Relaxed point defects in BaIn2Te4 (I422)

Each is one defect in a periodic cell, named by the atoms that it adds and removes. Nearby atoms may have rearranged, and its site needn't be the most stable one. Unless it was free, the lattice is the bulk crystal's, which may come from another functional.

In in place of one Te atom (Ba8In17Te31, charge +3), relaxed in r2SCAN+rVV10:
56
Lattice="8.5704 -8.5704 7.121 8.5704 8.5704 7.121 -8.5704 -8.5704 7.121" pbc="T T T"
In 0.046 -4.219 3.522
In 4.238 -0.039 3.521
Ba 4.339 4.25 3.625
Te 1.532 -5.878 5.294
Te -1.523 -2.732 5.3
Te 2.785 -1.621 5.331
Te 5.82 1.511 5.288
In 7.843 -4.693 6.726
In -0.041 -4.322 7.083
In 4.34 -0.076 7.094
Ba 0.068 -0.06 7.19
Ba 0.044 -8.593 7.336
Te -5.792 -7.01 8.833
Te 2.814 -7.034 8.833
Te 6.853 -6.088 8.848
Te 1.589 -2.812 8.825
Te 5.868 -10.166 8.868
Te -2.73 -10.15 8.89
Te -1.556 -5.843 8.889
Te 5.967 -1.593 8.853
Te 2.839 1.486 8.902
Te 7.104 2.72 8.855
Te 10.192 5.812 8.853
In 4.343 -8.578 10.616
In 0.046 -4.318 10.629
In 4.372 -0.064 10.646
In 8.551 0.332 10.638
Ba 4.274 -4.248 10.653
Ba 4.373 4.23 10.663
In 8.119 -5.287 11.136
Te -1.555 -11.235 12.229
Te 7.26 -2.855 12.236
Te 2.802 -10.144 12.389
Te 1.618 -5.851 12.396
Te -1.497 -2.799 12.431
Te 2.818 -1.575 12.419
Te 11.315 -1.53 12.374
Te 5.936 1.482 12.434
Te 14.463 1.529 12.427
Te 5.851 -7.013 12.456
Te 1.564 -14.266 12.634
Te 10.311 -5.948 12.614
Ba 0.016 -8.54 13.946
Ba 0.09 -0.105 14.148
In 4.342 -8.725 14.222
In 0.11 -4.311 14.187
In 12.902 -0.06 14.196
In 4.334 -0.042 14.219
In 8.702 -4.232 14.252
Te 2.777 -7.072 15.886
Te 7.124 -5.809 15.971
Te 10.273 -2.741 16.011
Te 5.857 -10.172 16.064
In 4.305 -8.553 17.743
Ba 4.306 -4.326 17.693
In 8.716 -4.309 17.729

In in place of one Te atom (Ba8In17Te31, charge +5), relaxed in r2SCAN+rVV10:
56
Lattice="8.5704 -8.5704 7.121 8.5704 8.5704 7.121 -8.5704 -8.5704 7.121" pbc="T T T"
Te -1.452 -2.675 5.24
Te 5.927 1.628 5.196
Te 1.547 -5.851 5.364
Te 2.956 -1.558 5.502
In 8.117 -4.585 6.816
In 0.054 -4.209 7.066
In 4.469 0.212 7.079
Ba 0.089 -0.052 7.168
Ba 0.031 -8.5 7.681
Te 5.7 -10.154 8.595
Te -5.674 -7.06 8.755
Te 6.882 -6.032 8.767
Te -1.579 -5.677 8.836
Te 2.769 -6.961 8.896
Te 1.61 -2.69 8.882
Te 6.157 -1.506 8.92
Te 2.864 1.562 8.93
Te 7.166 2.674 8.854
Te 10.145 5.865 8.876
Te -2.665 -10.217 8.995
In 4.359 -8.63 10.532
Ba 4.252 -4.283 10.576
In 0.021 -4.22 10.631
Ba 4.495 4.261 10.645
In -4.277 -8.597 10.674
In 4.225 -0.099 10.652
In 8.658 4.274 10.651
In 7.943 -0.775 11.128
In 8.014 -5.46 11.187
Te 10.797 -1.333 12.041
Te -1.49 -11.255 12.294
Te 6.19 1.23 12.344
Te 2.838 -10.155 12.359
Te 5.827 -7.038 12.376
Te 1.623 -5.715 12.388
Te -1.564 -2.742 12.412
Te 14.388 1.489 12.356
Te 10.342 -5.965 12.507
Te 2.849 -1.658 12.467
Te 1.645 -14.324 12.571
Te 7.02 -3.088 12.552
Ba 0.108 -8.428 13.847
Ba 0.045 -0.107 14.127
In 12.693 0.113 14.087
In 4.328 -8.727 14.209
In 0.029 -4.248 14.203
In 8.907 -4.358 14.33
In 4.441 -0.204 14.252
Te 2.785 -6.983 15.775
Te 7.165 -5.825 15.98
Te 10.327 -2.742 16.041
Te 5.841 -10.138 16.059
In 4.226 -8.47 17.629
Ba 4.298 -12.832 17.744
Ba 4.266 -4.307 17.736
In 8.729 -4.302 17.749

In in place of one Te atom (Ba8In17Te31, charge -1), relaxed in r2SCAN+rVV10:
56
Lattice="8.5704 -8.5704 7.121 8.5704 8.5704 7.121 -8.5704 -8.5704 7.121" pbc="T T T"
In 4.251 -0.008 3.532
Ba 4.236 4.227 3.681
Te 1.533 -5.882 5.333
Te -1.542 -2.79 5.304
Te 2.684 -1.559 5.286
Te 5.792 1.539 5.335
In 4.343 -8.508 7.122
In -0.004 -4.318 7.105
In 4.194 -0.002 7.089
Ba -0.002 -8.611 7.178
Ba -0.039 -0.069 7.187
Te -5.761 -6.99 8.822
Te 7.123 -5.745 8.82
Te 5.785 -1.562 8.821
Te -2.743 -10.119 8.919
Te 5.836 -10.134 8.864
Te 2.764 -7.018 8.891
Te -1.545 -5.845 8.9
Te 1.582 -2.799 8.876
Te 2.712 1.495 8.941
Te 7.039 2.694 8.855
Te 10.082 5.83 8.888
In 9.056 -1.515 10.213
In 9.107 -4.507 10.457
Ba 4.441 -4.312 10.647
In -0.043 -12.857 10.744
In 4.303 -8.601 10.662
In 0.027 -4.312 10.664
In 4.3 -0.022 10.678
In 8.572 4.225 10.651
Ba 4.25 4.25 10.663
Te -1.714 -11.285 12.309
Te 2.731 -10.16 12.413
Te -1.513 -2.728 12.417
Te 7.154 -2.733 12.389
Te 2.766 -1.588 12.445
Te 5.902 1.503 12.423
Te 14.415 1.558 12.404
Te 1.566 -14.286 12.52
Te 5.854 -7.084 12.461
Te 1.587 -5.812 12.46
Te 11.36 -1.573 12.482
Te 10.206 -6.07 12.652
Ba -0.044 -8.628 14.03
Ba 0.031 -17.021 14.221
In 4.261 -8.608 14.201
In -0.011 -4.287 14.218
In 8.637 -4.333 14.17
In 4.356 -0.055 14.189
In 0.283 -12.286 14.42
Te 5.713 -10.256 15.99
Te 2.702 -7.113 15.998
Te 7.036 -5.822 15.976
Te 10.103 -2.785 16.023
Ba 4.268 -4.299 17.728
In 4.331 -8.592 17.778

In in place of one Te atom (Ba8In17Te31, charge +2, atomic moments summing to 0.6 μB), relaxed in r2SCAN+rVV10:
56
Lattice="8.5704 -8.5704 7.121 8.5704 8.5704 7.121 -8.5704 -8.5704 7.121" pbc="T T T"
In 0.049 -4.221 3.526
Ba 4.328 4.236 3.654
Te 1.55 -5.865 5.302
Te -1.52 -2.74 5.306
Te 2.782 -1.622 5.331
Te 5.827 1.499 5.278
In 7.707 -4.826 6.573
In -0.034 -4.326 7.092
In 4.345 -0.08 7.097
Ba 0.052 -0.059 7.208
Ba 0.038 -8.58 7.32
Te -5.814 -7.008 8.845
Te 2.822 -7.024 8.849
Te 1.603 -2.813 8.829
Te -2.747 -10.144 8.862
Te 5.879 -10.145 8.873
Te 6.887 -6.061 8.857
Te -1.545 -5.846 8.907
Te 5.981 -1.586 8.86
Te 2.847 1.485 8.902
Te 7.105 2.715 8.864
Te 10.186 5.826 8.861
In -4.337 -8.616 10.633
In 4.366 -8.558 10.644
In 0.064 -4.319 10.64
Ba 4.321 -4.253 10.661
In 4.385 -0.052 10.652
In 8.586 0.327 10.66
Ba 4.371 4.247 10.657
In 8.072 -5.349 11.215
Te -1.558 -11.218 12.177
Te 7.286 -2.814 12.24
Te 2.782 -10.157 12.35
Te 1.633 -5.837 12.418
Te -1.487 -2.787 12.426
Te 2.816 -1.574 12.411
Te 11.321 -1.536 12.416
Te 14.472 1.526 12.385
Te 5.851 -7.009 12.518
Te 5.919 1.511 12.451
Te 1.578 -14.274 12.591
Te 10.334 -5.947 12.66
Ba 0.016 -8.56 13.916
In 4.309 -8.746 14.245
In 0.097 -4.301 14.195
In 8.729 -4.189 14.239
Ba 0.092 -0.072 14.152
In 4.313 -0.022 14.213
In 12.917 -0.028 14.199
Te 2.676 -7.097 15.915
Te 5.854 -10.268 16.048
Te 7.136 -5.775 15.957
Te 10.29 -2.699 16.007
In 4.302 -8.594 17.708
Ba 4.306 -4.352 17.66
In 8.745 -4.282 17.713

In in place of one Te atom (Ba8In17Te31, charge +4, atomic moments summing to 0.6 μB), relaxed in r2SCAN+rVV10:
56
Lattice="8.5704 -8.5704 7.121 8.5704 8.5704 7.121 -8.5704 -8.5704 7.121" pbc="T T T"
In 0.023 -4.088 3.511
Ba 4.344 4.251 3.61
Te 1.445 -5.912 5.223
Te -1.56 -2.719 5.331
Te 5.838 1.516 5.258
Te 2.821 -1.628 5.363
In 7.809 -4.784 6.68
In -0.1 -4.351 7.088
In 4.376 -0.035 7.094
Ba 0.078 -0.054 7.184
Ba 0.068 -8.604 7.379
Te -5.76 -7.056 8.797
Te 2.841 -7.035 8.837
Te 1.596 -2.862 8.783
Te 7.092 2.803 8.828
Te -2.697 -10.195 8.905
Te 5.904 -10.168 8.917
Te 6.878 -6.119 8.869
Te -1.559 -5.877 8.914
Te 6.053 -1.456 8.929
Te 2.823 1.518 8.87
Te 10.252 5.832 8.858
In -4.312 -8.632 10.638
In 4.362 -8.565 10.644
In 0.064 -4.342 10.625
Ba 4.322 -4.247 10.624
In 8.247 0.677 10.625
In 4.272 -0.031 10.652
Ba 4.341 4.254 10.678
In 8.161 -5.232 11.108
Te -1.567 -11.276 12.239
Te 7.311 -2.795 12.206
Te 2.812 -10.149 12.393
Te 1.674 -5.877 12.367
Te 2.797 -1.621 12.397
Te 11.338 -1.55 12.441
Te 14.476 1.502 12.426
Te 5.842 -6.994 12.494
Te -1.463 -2.847 12.462
Te 5.887 1.482 12.452
Te 1.553 -14.32 12.595
Te 10.316 -5.941 12.604
Ba 0.026 -8.562 13.843
Ba 0.095 -0.114 14.144
In 4.315 -8.705 14.244
In 0.244 -4.307 14.157
In 8.717 -4.208 14.237
In 4.331 -0.167 14.234
In 12.939 -0.077 14.231
Te 7.108 -5.791 15.929
Te 2.664 -7.172 15.971
Te 10.272 -2.735 16.029
Te 5.86 -10.165 16.062
Ba 4.32 -4.383 17.695
In 8.704 -4.33 17.714
In 4.291 -8.614 17.778

In in place of one Ba atom (Ba7In17Te32, charge +1), relaxed in r2SCAN+rVV10:
56
Lattice="8.5704 -8.5704 7.121 8.5704 8.5704 7.121 -8.5704 -8.5704 7.121" pbc="T T T"
In 4.269 0.079 3.571
Te -1.531 -2.792 5.337
Te 1.605 -5.841 5.379
Te 2.792 -1.538 5.356
Te 5.842 1.601 5.365
In 0.026 -4.286 7.127
In 4.304 0.021 7.129
In -4.386 -8.375 7.193
In 8.346 -4.384 7.19
Te 2.822 -7.098 8.809
Te 10.041 -2.819 8.834
Te 7.09 2.819 8.836
Te -2.814 -10.041 8.855
Te -1.508 -5.833 8.927
Te 1.551 -2.716 8.914
Te 2.716 1.554 8.891
Te 5.974 -10.125 9.027
Te -5.971 -7.012 8.995
Te 7.015 -5.974 9.009
Te 5.834 -1.504 8.95
Te 10.129 5.967 9.007
Ba 4.291 -4.314 10.581
Ba 4.324 4.296 10.583
In -0.059 -12.834 10.681
In 4.284 -8.629 10.687
In 0.073 -4.33 10.677
In 8.514 -4.309 10.69
In 12.812 -0.055 10.68
In 4.307 0.079 10.678
In 8.652 4.277 10.686
In -0.001 -0.002 12.307
Te 1.396 -14.522 12.496
Te -1.614 -11.342 12.47
Te 2.724 -10.171 12.474
Te 5.775 -7.038 12.488
Te 1.622 -5.785 12.497
Te 10.109 -5.77 12.506
Te 6.97 -2.725 12.455
Te -1.402 -2.622 12.461
Te 11.349 -1.62 12.48
Te 2.623 -1.398 12.474
Te 14.524 1.398 12.483
Te 5.789 1.62 12.488
Ba 8.572 -8.565 14.088
Ba 0.005 -8.571 14.217
In 4.28 -8.627 14.249
Ba 8.578 0.01 14.216
In 8.517 -4.259 14.25
In 0.192 -4.168 14.31
In 12.977 -0.226 14.307
Te 2.74 -7.063 16.034
Te 7.02 -5.856 16.028
Te 5.856 -10.121 16.05
Te 10.073 -2.735 16.057
Ba 4.254 -12.857 17.702
Ba 4.277 -4.246 17.702

In in place of one Ba atom (Ba7In17Te32, charge +2, atomic moments summing to 0.6 μB), relaxed in r2SCAN+rVV10:
56
Lattice="8.5704 -8.5704 7.121 8.5704 8.5704 7.121 -8.5704 -8.5704 7.121" pbc="T T T"
In 0.059 -4.292 3.571
In 4.276 0.056 3.575
Te -1.536 -2.787 5.343
Te 1.603 -5.827 5.37
Te 2.791 -1.54 5.362
Te 5.831 1.601 5.354
In 0.016 -4.291 7.133
In 4.31 0.018 7.134
In -4.41 -8.425 7.178
In 8.389 -4.415 7.177
Te -2.825 -10.06 8.844
Te 2.837 -7.085 8.796
Te 10.059 -2.839 8.823
Te 7.085 2.822 8.828
Te -1.521 -5.842 8.931
Te 1.55 -2.722 8.907
Te 2.722 1.555 8.887
Te 6.004 -10.1 9.016
Te -6.004 -7.049 8.99
Te 7.045 -6.011 9.007
Te 5.841 -1.517 8.954
Te 10.094 6.002 8.999
Ba 4.294 -4.298 10.62
Ba 4.308 4.298 10.627
In -0.058 -12.835 10.674
In 4.287 -8.61 10.688
In 0.068 -4.329 10.671
In 8.533 -4.309 10.694
In 12.816 -0.048 10.673
In 4.311 0.076 10.672
In 0.001 -0.002 12.269
Te 6.976 -2.732 12.44
Te -1.42 -2.606 12.435
Te 2.609 -1.415 12.444
Te 1.409 -14.539 12.47
Te -1.601 -11.361 12.494
Te 2.739 -10.171 12.46
Te 5.775 -7.033 12.494
Te 1.602 -5.77 12.521
Te 10.113 -5.771 12.515
Te 11.363 -1.601 12.498
Te 14.543 1.416 12.456
Te 5.773 1.605 12.515
Ba 8.573 -8.564 14.111
Ba 0.014 -8.566 14.216
Ba 8.578 0.014 14.215
In 4.27 -8.618 14.254
In 8.522 -4.249 14.254
In 0.141 -4.145 14.294
In 13.003 -0.179 14.287
Te 5.85 -10.121 16.042
Te 2.73 -7.05 16.042
Te 7.014 -5.846 16.02
Te 10.086 -2.73 16.064
Ba 4.264 -12.858 17.75
Ba 4.278 -4.252 17.754

In in place of one Ba atom (Ba20In43Te84, charge -1), relaxed in r2SCAN+rVV10:
147
Lattice="0 -17.1407 -7.121 -4.2852 -4.2852 17.8025 -17.1407 -8.5704 0" pbc="T T T"
In -8.569 -21.423 -7.116
Te -14.455 -24.184 -5.326
Te -7.028 -19.882 -5.333
Te -11.312 -18.683 -5.333
Te -2.685 -18.663 -5.316
Te -1.526 -14.45 -5.32
In -17.163 -21.436 -3.569
Ba -12.874 -21.446 -3.581
In -8.571 -21.426 -3.554
In -4.273 -17.159 -3.569
In -12.865 -17.141 -3.558
In -8.57 -12.86 -3.558
Ba -4.269 -12.873 -3.576
Te -15.602 -22.96 -1.772
Te -10.119 -19.882 -1.778
Te -14.405 -18.685 -1.777
Te -5.836 -18.679 -1.774
Te -11.315 -15.599 -1.778
Te -2.745 -15.603 -1.771
Te -15.612 -14.38 -1.759
Te -7.026 -14.396 -1.773
Te -10.111 -11.31 -1.783
Te -1.541 -11.298 -1.776
Te -5.829 -10.118 -1.782
Te -2.743 -7.028 -1.772
Ba -17.141 -25.711 -0.01
In -17.142 -21.416 0
In -8.572 -21.421 0.003
Ba -17.146 -17.122 0.004
In -12.86 -17.144 0.002
Ba -8.568 -17.139 0.002
In -4.288 -17.142 0.005
In -8.572 -12.851 0.002
In -17.145 -12.778 0.003
In -12.937 -8.575 0.002
Ba -8.593 -8.576 0.003
In -4.29 -8.573 0.001
In -0.002 -0.005 0.007
Te -14.399 -24.17 1.781
Te -18.683 -22.962 1.783
Te -10.116 -22.964 1.783
Te -15.598 -19.876 1.786
Te -7.03 -19.881 1.786
Te -11.314 -18.682 1.787
Te -2.741 -18.674 1.791
Te -14.398 -15.595 1.781
Te -5.828 -15.591 1.784
Te -10.12 -14.395 1.779
Te -15.613 -11.263 1.797
Te -7.03 -11.311 1.787
Te -11.336 -10.103 1.77
Te -2.741 -10.107 1.786
Te -5.828 -7.023 1.782
Te -10.113 -5.827 1.784
Te -1.538 -5.802 1.77
Ba -12.873 -12.835 3.546
In -12.873 -8.547 3.548
Ba -4.27 -4.264 3.54
In -17.133 -21.43 3.565
Ba -12.85 -21.423 3.571
In -8.575 -21.422 3.57
In -12.854 -17.132 3.565
In -4.282 -17.129 3.571
In -8.576 -12.857 3.564
Ba -4.284 -12.857 3.566
In -17.117 -12.842 3.551
In -4.285 -8.562 3.564
Te -11.311 -24.168 5.345
Te -18.677 -19.879 5.341
Te -10.118 -19.872 5.34
Te -14.401 -18.677 5.346
Te -5.82 -18.673 5.347
Te -11.305 -15.594 5.343
Te -2.73 -15.587 5.344
Te -15.597 -14.405 5.347
Te -7.028 -14.396 5.344
Te -10.116 -11.31 5.342
Te -14.397 -10.106 5.345
Te -5.83 -10.111 5.341
Te -11.309 -7.028 5.345
Te -2.745 -7.024 5.348
Te -7.022 -5.822 5.348
Te -1.536 -2.743 5.343
Te -15.596 -22.974 5.351
In -17.139 -21.425 7.126
In -8.561 -21.393 7.141
Ba -8.548 -17.155 7.148
Ba -17.138 -17.141 7.13
In -12.848 -17.137 7.123
In -4.252 -17.147 7.138
In -17.143 -12.86 7.121
In -8.576 -12.856 7.122
In -12.852 -8.571 7.12
Ba -8.577 -8.565 7.124
In -4.289 -8.566 7.126
Ba -17.153 -25.729 7.156
Te -19.898 -27.309 8.887
Te -14.397 -24.167 8.903
Te -18.68 -22.969 8.904
Te -10.097 -22.951 8.92
Te -15.597 -19.88 8.905
Te -6.972 -19.896 8.891
Te -19.889 -18.688 8.901
Te -11.311 -18.684 8.907
Te -14.396 -15.597 8.902
Te -5.814 -15.617 8.916
Te -18.689 -14.398 8.906
Te -10.116 -14.398 8.907
Te -15.597 -11.316 8.9
Te -7.029 -11.316 8.902
Te -11.308 -10.109 8.909
Te -5.831 -7.027 8.909
In -17.139 -21.425 10.687
Ba -12.835 -21.417 10.692
In -8.489 -21.427 10.686
In -4.287 -17.22 10.683
In -12.857 -17.142 10.685
In -17.136 -12.859 10.685
Ba -12.856 -12.855 10.692
In -8.569 -12.856 10.686
Ba -4.287 -12.872 10.691
In -12.859 -8.569 10.688
In -4.296 -8.582 10.688
Ba -4.284 -4.286 10.708
Te -19.892 -24.192 12.449
Te -10.087 -19.889 12.447
Te -18.685 -19.881 12.461
Te -14.405 -18.68 12.464
Te -19.897 -15.61 12.461
Te -11.311 -15.601 12.465
Te -15.592 -14.404 12.46
Te -7.027 -14.399 12.468
Te -18.676 -11.32 12.461
Te -10.111 -11.309 12.463
Te -14.401 -10.113 12.469
Te -5.839 -10.126 12.464
Te -7.03 -5.814 12.47
In -8.57 -12.853 14.246
In -12.853 -8.572 14.246
Ba -17.159 -17.124 14.272
In -17.153 -12.884 14.257
In -4.314 -8.568 14.258
Ba -8.557 -8.55 14.272
Te -18.744 -14.381 16.005
Te -15.616 -11.333 16.04
Te -11.307 -10.109 16.03
Te -5.814 -6.978 16.005
